Relaxed structures from a DFT study of an O vacancy near the interface of SiO2 on Si(001) under 1.5% biaxial compression

They can include metastable forms and reference structures, such as a clean host or a free molecule. Learned potentials proposed many of the starting structures, and made any amorphous part.

A periodic cell (H6O68Si133), relaxed in HSE06:
207
Lattice="10.7253 0 0 0 10.7253 0 0.5164 0.1638 30.357" pbc="T T T"
O 2.783 8.062 0.164
O 8.187 2.672 0.259
Si 4.37 4.04 0.626
Si 1.636 6.978 0.622
Si 3.896 9.176 0.639
Si 1.281 1.291 0.733
Si 7.148 1.52 0.801
Si 9.303 3.731 0.837
Si 7.346 7.26 0.813
Si 9.017 8.965 0.796
Si 2.791 5.312 1.864
Si 2.8 0.039 1.993
Si 8.215 5.437 2.018
Si 0.109 8.079 2.013
Si 5.498 8.087 1.99
Si 5.6 2.725 2.09
Si 0.038 2.578 2.209
Si 8.187 10.681 2.156
Si 4.157 6.652 3.303
Si 4.167 1.369 3.378
Si 1.476 4.025 3.361
Si 6.89 4.099 3.449
Si 9.581 6.694 3.436
Si 1.452 9.43 3.391
Si 6.738 9.422 3.469
Si 9.49 1.254 3.581
Si 2.818 8.028 4.692
Si 5.45 0.047 4.831
Si 2.816 2.702 4.753
Si 8.17 2.701 4.83
Si 0.176 5.352 4.798
Si 5.478 5.39 4.779
Si 8.161 8.048 4.755
Si 0.157 10.685 4.878
Si 1.507 6.718 6.142
Si 4.113 9.374 6.136
Si 1.487 1.362 6.169
Si 6.813 1.377 6.192
Si 4.147 4.041 6.151
Si 9.544 4.02 6.174
Si 6.828 6.725 6.157
Si 9.489 9.359 6.186
Si 5.478 2.716 7.543
Si 2.824 5.384 7.542
Si 8.177 5.366 7.513
Si 0.133 8.027 7.519
Si 5.479 8.069 7.524
Si 2.799 10.722 7.527
Si 8.165 10.742 7.543
Si 0.14 2.68 7.555
Si 4.135 1.359 8.881
Si 9.507 1.35 8.935
Si 1.482 4.027 8.912
Si 6.84 4.042 8.909
Si 4.16 6.73 8.93
Si 9.524 6.69 8.889
Si 1.448 9.386 8.898
Si 6.805 9.414 8.912
Si 8.164 8.034 10.227
Si 5.461 0.056 10.268
Si 2.825 2.688 10.283
Si 8.158 2.702 10.306
Si 5.516 5.381 10.289
Si 10.854 5.353 10.271
Si 2.795 8.076 10.292
Si 10.851 10.718 10.289
Si 1.492 1.331 11.647
Si 1.474 6.68 11.644
Si 9.473 9.361 11.614
Si 6.765 1.393 11.676
Si 4.178 4.033 11.656
Si 9.514 4.046 11.675
Si 6.867 6.717 11.66
Si 4.117 9.471 11.653
Si 5.5 8.117 12.93
Si 8.083 10.686 12.943
Si 10.878 2.675 12.978
Si 2.863 5.376 13.023
Si 10.787 7.978 12.966
Si 5.469 2.748 13.129
Si 8.188 5.383 13.088
Si 2.804 10.777 13.117
Si 9.445 1.309 14.211
Si 4.225 6.807 14.328
Si 1.402 9.287 14.299
Si 1.524 3.989 14.353
Si 6.771 9.392 14.399
Si 6.829 4.114 14.519
Si 9.523 6.715 14.498
Si 4.129 1.429 14.559
Si 10.713 10.614 15.547
Si 8.23 2.638 15.685
Si 10.971 5.327 15.737
Si 2.772 8.015 15.691
Si 5.637 5.705 15.837
Si 8.125 8.095 15.806
Si 5.482 10.739 15.834
Si 2.977 2.996 15.94
O 1.06 0.88 16.291
Si 9.936 3.626 16.924
Si 7.12 1.149 17.104
Si 3.96 4.763 17.055
Si 1.939 6.299 17.059
Si 3.908 9.499 17.064
Si 9.274 9.627 17.081
Si 0.792 2.004 17.423
O 2.304 2.603 17.444
Si 6.8 7.055 17.437
O 8.211 10.761 17.665
H 2.981 10.431 17.756
O 6.459 2.054 18.297
H 9.506 4.004 18.278
O 9.992 8.796 18.304
O 4.75 4.154 18.375
O 1.214 6.913 18.411
Si 5.257 8.423 18.585
O 10.975 1.255 18.748
Si 6.053 3.446 19.024
O 7.356 4.421 19.059
O 9.461 6.298 19.089
Si 10.578 7.482 19.074
Si 7.876 5.951 19.3
O 5.873 9.677 19.467
O 4.627 7.39 19.712
Si 10.688 1.227 20.331
O 5.646 3.124 20.537
O 10.963 7.958 20.568
O 9.11 1.137 20.723
O 0.551 2.587 20.933
O 7.657 6.244 20.899
Si 5.504 10.244 20.943
O 0.67 10.605 20.892
O 4.516 0.787 20.951
O 3.117 2.944 21.299
Si 4.449 7.517 21.325
Si 4.584 2.327 21.441
Si 10.773 9.247 21.516
O 6.866 10.711 21.648
O 2.948 7.089 21.711
O 4.76 9.05 21.744
O 9.176 9.458 21.724
Si 8.439 0.166 21.844
O 1.425 4.887 21.801
Si 1.646 3.273 21.882
O 5.45 6.563 22.145
Si 6.952 6.019 22.346
Si 2.261 5.974 22.648
O 6.924 4.465 22.807
O 0.764 9.03 22.932
O 5.141 2.469 22.953
O 8.683 0.759 23.319
O 1.404 2.671 23.356
O 3.415 5.139 23.409
O 7.644 6.85 23.554
Si 6.152 3.423 23.783
O 1.369 6.657 23.797
H 1.859 3.045 24.113
Si 0.665 8.05 24.201
O 9.87 7.727 24.55
O 7.18 2.491 24.591
Si 8.011 1.119 24.735
O 5.317 4.255 24.893
Si 3.89 4.994 24.936
Si 8.455 7.106 24.931
O 7.042 10.631 25.219
O 1.36 8.749 25.454
O 2.744 4.074 25.624
O 4.018 6.435 25.629
O 8.632 5.709 25.744
O 9.212 1.357 25.784
O 7.759 8.181 25.921
O 5.272 8.74 26.069
Si 6.746 9.4 26.23
H 2.86 10.557 26.356
O 0.748 2.618 26.484
Si 4.412 7.537 26.742
Si 2.087 9.376 26.748
Si 9.975 2.175 26.936
Si 2.027 3.48 26.941
O 9.164 3.542 27.248
Si 8.837 5.129 27.241
O 3.076 8.219 27.336
O 3.079 2.517 27.69
O 5.211 4.091 27.734
O 6.872 9.984 27.743
O 0.986 9.801 27.85
O 1.645 4.7 27.918
O 5.251 6.759 27.892
O 10.058 5.943 27.953
O 5.359 1.4 28.053
O 7.488 5.363 28.085
O 10.11 1.176 28.204
Si 4.531 2.748 28.346
Si 5.921 5.387 28.422
Si 6.103 0.183 28.826
Si 0.576 5.444 28.869
Si 10.817 10.62 28.909
O 1.346 6.631 29.639
O 9.745 9.605 29.579
O 5.033 10.004 29.634
H 7.591 7.179 29.738
O 7.133 0.86 29.857
O 4.404 3.029 29.934
O 10.718 4.386 29.93
O 5.706 5.275 30.031
O 0.978 0.386 30.16
H 2.345 2.456 30.176

A periodic cell (H12O137Si266), relaxed in HSE06:
415
Lattice="10.7253 10.7253 0 -10.7253 10.7253 0 0.5164 0.1638 30.357" pbc="T T T"
O -7.944 8.059 0.161
O 2.782 8.06 0.162
O -2.532 2.663 0.26
O -2.532 13.388 0.256
Si 1.635 6.977 0.621
Si -6.83 9.172 0.635
Si 3.897 9.172 0.636
Si -6.357 14.761 0.626
Si 4.369 14.76 0.622
Si 1.634 17.7 0.617
Si 1.275 1.283 0.734
Si 1.278 12.006 0.725
Si -1.419 3.724 0.838
Si -3.383 7.25 0.809
Si -1.712 8.959 0.788
Si -3.575 12.24 0.798
Si 7.15 12.239 0.798
Si -1.418 14.45 0.834
Si -3.384 17.973 0.811
Si -1.714 19.683 0.791
Si 2.792 5.312 1.865
Si 2.792 16.036 1.861
Si -2.514 5.428 2.018
Si -5.228 8.081 1.986
Si 0.103 8.078 2.01
Si 5.498 8.081 1.989
Si -7.926 10.758 1.991
Si 2.8 10.76 1.99
Si -2.512 16.152 2.017
Si 0.104 18.801 2.008
Si -5.126 13.44 2.086
Si 5.598 13.44 2.085
Si 0.048 2.581 2.211
Si -2.535 10.674 2.153
Si 8.189 10.674 2.154
Si 0.048 13.302 2.204
Si -6.568 6.647 3.297
Si 4.158 6.648 3.3
Si 1.481 4.024 3.361
Si -3.842 4.092 3.443
Si -1.145 6.687 3.429
Si -9.276 9.424 3.384
Si 1.45 9.427 3.383
Si -6.558 12.086 3.371
Si 4.167 12.088 3.372
Si 1.48 14.746 3.356
Si -3.839 14.817 3.443
Si -1.143 17.41 3.429
Si -3.986 9.416 3.462
Si 6.74 9.417 3.464
Si -1.229 11.976 3.571
Si 9.495 11.976 3.574
Si -7.908 8.022 4.689
Si 2.817 8.025 4.688
Si -2.556 2.695 4.824
Si 0.174 5.347 4.795
Si -5.248 5.385 4.776
Si -2.564 8.041 4.751
Si -5.275 10.766 4.826
Si 5.45 10.767 4.827
Si -7.906 13.419 4.752
Si -2.554 13.42 4.823
Si 2.818 13.421 4.752
Si -5.245 16.11 4.776
Si 0.177 16.07 4.794
Si -2.562 18.765 4.752
Si -10.568 10.679 4.872
Si 0.157 10.681 4.873
Si 1.505 6.714 6.134
Si -6.611 9.367 6.128
Si 4.114 9.37 6.129
Si -6.572 14.757 6.143
Si 4.149 14.76 6.145
Si 1.508 17.435 6.136
Si -1.182 4.013 6.167
Si -3.898 6.718 6.151
Si -1.234 9.353 6.178
Si -9.237 12.079 6.162
Si -3.911 12.095 6.184
Si 1.488 12.081 6.163
Si 6.813 12.096 6.186
Si -1.179 14.738 6.167
Si -3.895 17.442 6.151
Si -1.233 20.077 6.18
Si 0.141 2.673 7.549
Si -2.548 5.358 7.509
Si 2.826 5.377 7.529
Si 0.133 8.021 7.517
Si -5.247 8.062 7.521
Si 5.479 8.062 7.518
Si -7.925 10.714 7.523
Si -2.559 10.734 7.536
Si 2.8 10.717 7.525
Si 8.167 10.734 7.537
Si -5.243 13.432 7.54
Si 5.479 13.435 7.539
Si -2.545 16.082 7.509
Si 2.825 16.102 7.541
Si 0.136 18.743 7.516
Si 0.14 13.398 7.552
Si 1.487 4.022 8.896
Si -1.201 6.682 8.884
Si 4.159 6.719 8.915
Si -3.918 9.408 8.903
Si 1.449 9.381 8.893
Si 6.807 9.406 8.902
Si -6.587 12.074 8.875
Si -1.219 12.066 8.927
Si 4.137 12.079 8.877
Si 9.508 12.067 8.925
Si 1.483 14.744 8.907
Si -3.88 14.757 8.904
Si 6.84 14.759 8.904
Si -1.197 17.406 8.885
Si 4.162 17.447 8.926
Si 1.452 20.101 8.893
Si -2.561 8.029 10.224
Si -2.56 18.751 10.221
Si 0.137 5.345 10.261
Si 2.795 8.061 10.281
Si 0.125 10.712 10.285
Si -5.262 10.771 10.267
Si 5.464 10.773 10.263
Si -7.896 13.41 10.27
Si -2.563 13.416 10.306
Si 2.826 13.406 10.282
Si 8.161 13.418 10.3
Si -5.21 16.098 10.277
Si 0.133 16.07 10.273
Si 5.517 16.099 10.288
Si 2.797 18.792 10.293
Si 0.127 21.435 10.281
Si 1.475 6.671 11.638
Si -1.25 9.355 11.61
Si 9.475 9.354 11.606
Si 4.119 9.451 11.632
Si -9.23 12.055 11.626
Si 1.49 12.051 11.642
Si -6.542 14.748 11.645
Si -3.863 17.434 11.645
Si 1.48 17.394 11.647
Si -1.199 4.033 11.658
Si -3.858 6.712 11.654
Si -6.601 9.456 11.651
Si -3.96 12.11 11.675
Si 6.771 12.108 11.671
Si -1.205 14.758 11.672
Si 4.178 14.752 11.655
Si -5.23 8.097 12.944
Si 5.5 8.109 12.925
Si -2.642 10.677 12.943
Si 8.088 10.677 12.944
Si 0.155 2.657 12.974
Si 2.865 5.361 13.015
Si 0.063 7.971 12.964
Si 0.164 13.398 12.992
Si 2.867 16.091 13.038
Si 0.062 18.696 12.96
Si -2.516 5.379 13.061
Si 2.8 10.748 13.088
Si -7.914 10.785 13.091
Si -5.258 13.466 13.131
Si 5.469 13.461 13.122
Si -2.55 16.092 13.066
Si -1.282 12.029 14.206
Si 9.455 12.015 14.218
Si 1.529 3.972 14.343
Si 4.222 6.795 14.315
Si 1.406 9.278 14.294
Si 1.412 20.03 14.258
Si -3.949 9.379 14.401
Si 6.772 9.385 14.397
Si 1.537 14.711 14.381
Si 4.227 17.512 14.356
Si -1.197 6.704 14.492
Si 4.123 12.11 14.519
Si -3.896 14.832 14.516
Si 6.86 14.831 14.475
Si -1.222 17.421 14.464
Si -6.598 12.143 14.556
Si -0.009 10.614 15.539
Si 10.73 10.589 15.554
Si 0.259 5.317 15.726
Si 2.779 8.007 15.685
Si -2.494 13.353 15.687
Si 8.238 13.363 15.671
Si 0.197 16.046 15.731
Si 2.775 18.792 15.665
Si -5.018 5.687 15.818
Si 5.629 5.701 15.831
Si -2.591 8.085 15.818
Si 8.119 8.068 15.797
Si -5.236 10.73 15.834
Si 5.478 10.734 15.831
Si 2.972 2.981 15.938
Si 2.996 13.642 15.924
O -9.655 11.585 16.3
O 1.056 11.631 16.256
Si -0.776 3.617 16.907
Si -0.801 14.344 16.94
Si 3.954 4.754 17.047
Si 4.173 15.284 17.032
Si 1.759 17.203 17.029
Si 1.947 6.292 17.052
Si -6.8 9.498 17.073
Si 3.902 9.498 17.06
Si -1.44 9.628 17.082
Si 9.261 9.604 17.07
Si -3.605 11.866 17.103
Si 7.134 11.868 17.085
Si 0.792 1.991 17.424
O 2.303 2.595 17.446
Si 6.778 7.055 17.436
Si 0.796 12.731 17.418
O 2.314 13.313 17.438
Si -3.899 7.029 17.46
O 8.213 10.749 17.598
O 2.974 16.262 17.575
H 2.962 10.435 17.728
O -2.508 10.758 17.664
H -7.712 10.438 17.777
H -1.187 4.011 18.262
O -0.717 8.8 18.304
O -4.272 12.769 18.296
H -1.237 14.727 18.291
O 4.942 14.706 18.339
O 1.233 6.919 18.404
O 6.627 12.685 18.398
O -5.988 14.867 18.369
O 1.072 17.841 18.354
O -0.899 19.586 18.414
Si -5.453 8.404 18.59
Si 5.243 8.43 18.593
O 0.26 11.954 18.729
O 0.244 1.251 18.752
Si -4.689 14.157 19.024
O -3.247 4.377 19.123
O -1.228 6.306 19.116
Si -0.119 7.495 19.077
Si 6.217 14.082 19.088
O -3.391 15.137 19.068
O -1.311 17.033 19.118
Si -0.263 18.274 19.127
Si -2.803 5.933 19.332
Si -2.894 16.672 19.308
O -4.842 9.676 19.455
O 5.852 9.686 19.474
O -6.07 7.391 19.734
O 4.621 7.393 19.72
Si -0.058 1.227 20.332
Si 0.008 11.967 20.32
O -5.105 13.836 20.534
O 0.275 7.981 20.565
O 5.757 13.811 20.594
O 0.17 18.692 20.624
O -1.565 11.906 20.739
O 9.087 11.86 20.716
O 0.524 2.589 20.936
O -3.049 6.242 20.923
Si -5.194 10.247 20.933
O -10.078 10.611 20.909
O 0.708 10.625 20.898
O -6.213 11.493 20.949
O 0.632 13.332 20.868
O -3.121 16.973 20.903
Si 5.484 10.252 20.951
O 4.507 11.531 20.97
O 3.093 2.917 21.302
Si -6.246 7.523 21.344
Si 4.428 7.526 21.332
O 3.189 13.745 21.271
Si -6.161 13.033 21.44
Si 0.073 9.268 21.513
Si 4.624 13.068 21.461
O -3.83 10.757 21.603
Si 0.024 19.994 21.564
O 2.927 7.089 21.706
O 4.726 9.062 21.744
O -1.526 9.484 21.698
O 6.845 10.709 21.662
O 2.967 17.857 21.734
O 1.416 4.881 21.796
O -5.896 9.048 21.763
O 9.16 9.489 21.8
Si -2.259 10.919 21.831
Si 1.701 14.033 21.836
O 1.447 15.643 21.771
Si 1.626 3.266 21.883
Si 8.413 10.92 21.861
O -5.267 6.543 22.159
O 5.42 6.58 22.172
Si -3.76 6.015 22.367
Si -3.808 16.746 22.357
Si 2.245 5.972 22.646
Si 2.266 16.725 22.641
O -3.781 4.465 22.844
O -3.836 15.188 22.804
O 0.768 9.044 22.938
O -5.603 13.18 22.953
O 5.143 13.206 22.989
O 0.766 19.781 22.967
O -2.037 11.482 23.322
O 8.642 11.562 23.318
O 1.452 13.407 23.301
O 1.379 2.673 23.36
O 3.399 5.139 23.41
O 3.409 15.883 23.412
O -3.073 6.863 23.566
O -3.1 17.567 23.562
O 1.349 6.658 23.79
Si -4.594 14.138 23.781
Si 6.15 14.165 23.82
O 1.357 17.389 23.787
H 1.838 3.05 24.114
H 1.886 13.787 24.069
Si 0.666 8.059 24.202
Si 0.655 18.774 24.215
O -0.869 18.447 24.54
O -0.854 7.752 24.564
O -3.555 13.21 24.581
Si -2.72 11.842 24.732
O 7.152 13.234 24.663
Si 7.991 11.863 24.756
Si 3.875 4.99 24.935
Si -2.264 7.115 24.943
O -5.429 14.966 24.894
O 5.309 15.019 24.908
Si 3.873 15.739 24.94
Si -2.281 17.826 24.933
O -3.688 10.626 25.214
O 7.039 10.626 25.215
O 1.377 8.748 25.452
O 1.337 19.444 25.49
O 2.726 4.073 25.62
O 4.011 6.429 25.633
O 2.733 14.8 25.614
O 3.981 17.176 25.643
O -2.08 5.714 25.746
O -2.099 16.429 25.745
O -1.525 12.083 25.786
O 9.202 12.076 25.799
O -2.967 8.181 25.937
O 7.754 8.178 25.926
O -5.456 8.739 26.069
O 5.268 8.735 26.066
Si -3.982 9.4 26.231
Si 6.741 9.398 26.228
H -7.886 10.557 26.331
H 2.867 10.557 26.367
O 0.74 2.608 26.488
O 0.742 13.336 26.475
Si 4.41 7.532 26.743
Si -6.321 7.545 26.752
Si -8.646 9.379 26.758
Si 2.092 9.375 26.752
Si -0.757 2.173 26.946
Si 2.018 3.475 26.94
Si -0.754 12.896 26.935
Si 2.021 14.201 26.93
Si -1.887 5.132 27.243
Si -1.89 15.851 27.242
O -1.562 3.544 27.253
O 3.078 8.216 27.344
O -1.56 14.265 27.252
O 3.082 18.967 27.359
O -3.857 9.988 27.742
O 6.867 9.984 27.739
O -7.651 13.24 27.685
O 3.075 13.241 27.678
O -5.519 14.815 27.734
O 5.207 14.815 27.732
O 0.985 9.798 27.849
O 1.638 4.695 27.916
O -5.481 6.758 27.894
O 5.252 6.757 27.892
O 1.638 15.419 27.909
O 0.991 20.544 27.866
O -0.671 5.946 27.961
O -0.67 16.669 27.951
O -3.242 5.366 28.077
O -5.372 12.126 28.055
O 5.353 12.125 28.053
O -3.239 16.082 28.087
O -0.616 11.896 28.202
O 10.102 11.905 28.219
Si -6.201 13.474 28.345
Si 4.524 13.474 28.341
Si -4.806 16.109 28.422
Si 5.918 16.111 28.419
Si -4.626 10.91 28.825
Si 6.1 10.908 28.823
Si 0.574 5.443 28.87
Si 0.086 10.612 28.907
Si 10.804 10.62 28.921
Si 0.574 16.167 28.863
O 1.352 6.627 29.637
O -0.988 9.595 29.57
O 9.732 9.593 29.572
O -5.695 10.003 29.632
O 5.031 10.003 29.632
O 1.352 17.352 29.63
H -3.141 7.168 29.735
H -3.141 17.892 29.737
O -0.006 4.385 29.933
O -3.595 11.585 29.854
O 7.132 11.585 29.851
O -6.336 13.758 29.932
O 4.39 13.757 29.928
O -0.008 15.112 29.926
O -5.019 15.995 30.031
O 5.708 15.994 30.029
H 2.334 2.428 30.152
O -9.782 11.101 30.192
O 0.962 11.097 30.169
H 2.336 13.16 30.152
